Relaxed structures: CH on MoSe2

In the stack, the two sheets are strained by up to about 3% to share a cell.

The stack (C14H14Mo4Se8), relaxed in r2SCAN+rVV10:
40
Lattice="6.6489 0 0 -3.3244 5.7581 0 0 0 22.8266" pbc="T T F"
Se 0 1.919 7.006
Se 3.324 1.919 7.006
Se -1.662 4.798 7.006
Se 1.662 4.798 7.006
Mo 0 0 8.659
Mo 3.324 0 8.659
Mo -1.662 2.879 8.659
Mo 1.662 2.879 8.659
Se 0.001 1.92 10.313
Se 3.324 1.919 10.312
Se -1.662 4.799 10.314
Se 1.663 4.798 10.314
H 1.735 0.445 13.152
H -0.64 1.266 13.154
H 3.635 2.09 13.156
H 1.26 2.912 13.151
H -1.115 3.734 13.153
H 3.16 4.557 13.152
H 0.784 5.38 13.153
C 1.735 0.445 14.26
C -0.64 1.266 14.261
C 3.635 2.09 14.262
C 1.26 2.912 14.259
C -1.115 3.734 14.26
C 3.16 4.557 14.26
C 0.784 5.38 14.26
C 0.31 0.17 14.721
C 4.584 0.993 14.722
C 2.21 1.815 14.721
C -0.165 2.637 14.721
C 4.11 3.46 14.722
C 1.735 4.283 14.721
C -0.64 5.105 14.721
H 0.31 0.17 15.828
H 4.584 0.992 15.829
H 2.209 1.815 15.828
H -0.165 2.638 15.828
H 4.109 3.461 15.829
H 1.735 4.283 15.828
H -0.64 5.106 15.828
